Relaxed structures: R-3m SrSn2As2(0001) on Fm-3m MgO(100)

3 cells of SrSn2As2(0001) on 5 of MgO(100), with [1-210] along [001]; the film is strained by −1.1% and −4.8% in the plane and +3.4% along its normal. The learned potential PET-MAD placed the film on the substrate, for up to three pairs of terminations. DFT then relaxed up to 6 Å on each side of the interface, with the rest of the substrate held and the rest of the film rigid, and the same atoms of each slab alone.

The interface (12 As, 45 Mg, 45 O, 12 Sn and 6 Sr atoms), relaxed in r2SCAN+rVV10:
120
Lattice="2.9591 2.9591 0 -8.8772 5.9181 0 0 0 50.4" pbc="T T F"
O -1.482 1.479 7.122
O 1.477 1.479 7.122
Mg -2.962 2.959 7.138
Mg -0.003 2.959 7.138
Mg 2.956 2.959 7.138
O -4.441 4.438 7.122
O -1.482 4.438 7.122
Mg -5.921 5.918 7.138
Mg -2.962 5.918 7.138
O -4.441 7.397 7.122
Mg -1.482 1.479 9.226
Mg 1.477 1.479 9.226
O -2.962 2.958 9.245
O -0.003 2.958 9.245
O 2.956 2.958 9.245
Mg -4.441 4.439 9.226
Mg -1.482 4.439 9.226
O -5.921 5.918 9.245
O -2.962 5.918 9.245
Mg -4.441 7.397 9.226
O -1.481 1.479 11.338
O 1.478 1.479 11.338
Mg -2.961 2.959 11.321
Mg -0.002 2.959 11.321
Mg 2.957 2.959 11.321
O -4.44 4.438 11.338
O -1.481 4.438 11.338
Mg -5.92 5.918 11.321
Mg -2.961 5.918 11.321
O -4.44 7.397 11.338
O 0 0 13.421
Mg -1.479 1.479 13.421
Mg 1.48 1.48 13.421
O -2.959 2.959 13.421
O 0 2.959 13.421
Mg -4.439 4.439 13.421
Mg -1.479 4.439 13.421
O -5.918 5.918 13.421
O -2.959 5.918 13.421
Mg -4.439 7.398 13.421
Mg 0 0 15.513
O -1.479 1.479 15.513
O 1.48 1.48 15.513
Mg -2.959 2.959 15.513
Mg 0 2.959 15.513
O -4.439 4.439 15.513
O -1.479 4.439 15.513
Mg -5.918 5.918 15.513
Mg -2.959 5.918 15.513
O -4.439 7.398 15.513
O 0 0 17.605
Mg -1.479 1.479 17.605
Mg 1.48 1.48 17.605
O -2.959 2.959 17.605
O 0 2.959 17.605
Mg -4.439 4.439 17.605
Mg -1.479 4.439 17.605
O -5.918 5.918 17.605
O -2.959 5.918 17.605
Mg -4.439 7.398 17.605
Mg -0.001 0.001 19.707
O -1.481 1.479 19.707
O 1.479 1.48 19.706
Mg -2.959 2.958 19.709
Mg -0.001 2.958 19.709
O -4.438 4.438 19.705
O -1.48 4.437 19.707
Mg -5.917 5.919 19.706
Mg -2.958 5.917 19.707
O -4.438 7.399 19.704
O 0 0.002 21.804
Mg -1.484 1.479 21.817
Mg 1.479 1.481 21.811
O -2.962 2.957 21.81
O -0.002 2.956 21.81
Mg -4.438 4.439 21.811
Mg -1.48 4.434 21.816
O -5.915 5.921 21.8
O -2.957 5.918 21.803
Mg -4.436 7.401 21.807
Mg 0.002 0.001 23.891
O -1.486 1.472 23.933
Mg -2.965 2.956 23.911
Mg -0.003 2.953 23.913
O -4.442 4.446 23.929
O -1.487 4.433 23.934
Mg -5.913 5.924 23.894
Mg -2.958 5.92 23.888
O -7.391 7.395 23.931
O -4.43 7.405 23.914
Sn -0.064 1.969 27.267
Sn -3.98 2.939 27.256
Sn -5.022 6.864 27.257
As 0.62 4.247 28.704
As -3.321 5.235 28.673
As -7.311 6.194 28.684
Sr 2.262 2.563 30.707
Sr -1.67 3.568 30.705
Sr -5.615 4.553 30.693
As -0.006 1.893 32.708
As -3.951 2.879 32.708
As -4.937 6.825 32.708
Sn 0.656 4.19 34.11
Sn -3.289 5.176 34.11
Sn -7.235 6.162 34.11
Sn 2.309 2.539 36.44
Sn -1.636 3.525 36.44
Sn -5.582 4.512 36.44
As 0.011 1.878 37.843
As -3.935 2.864 37.843
As -4.921 6.809 37.843
Sr 0.682 4.162 39.877
Sr -3.263 5.149 39.877
Sr -7.209 6.135 39.877
As 2.348 2.499 41.853
As -1.598 3.486 41.853
As -5.543 4.472 41.853
Sn 0.062 1.824 43.287
Sn -3.883 2.81 43.287
Sn -4.87 6.756 43.287

The strained slab of R-3m SrSn2As2(0001) alone (12 As, 12 Sn and 6 Sr atoms), relaxed in r2SCAN+rVV10:
30
Lattice="2.9591 2.9591 0 -8.8772 5.9181 0 0 0 30.24" pbc="T T F"
Sn -0.07 1.949 7.093
Sn -4.014 2.934 7.093
Sn -5.002 6.88 7.093
As 0.6 4.237 8.529
As -3.345 5.224 8.529
As -7.291 6.21 8.529
Sr 2.262 2.574 10.548
Sr -1.684 3.561 10.548
Sr -5.629 4.547 10.548
As -0.016 1.892 12.553
As -3.961 2.879 12.553
As -4.947 6.824 12.553
Sn 0.646 4.189 13.956
Sn -3.299 5.176 13.956
Sn -7.245 6.162 13.956
Sn 2.299 2.538 16.285
Sn -1.646 3.525 16.285
Sn -5.592 4.511 16.285
As 0 1.877 17.688
As -3.945 2.863 17.688
As -4.931 6.809 17.688
Sr 0.672 4.162 19.722
Sr -3.273 5.148 19.722
Sr -7.219 6.134 19.722
As 2.338 2.499 21.698
As -1.608 3.485 21.698
As -5.553 4.472 21.698
Sn 0.052 1.823 23.132
Sn -3.893 2.81 23.132
Sn -4.88 6.755 23.132
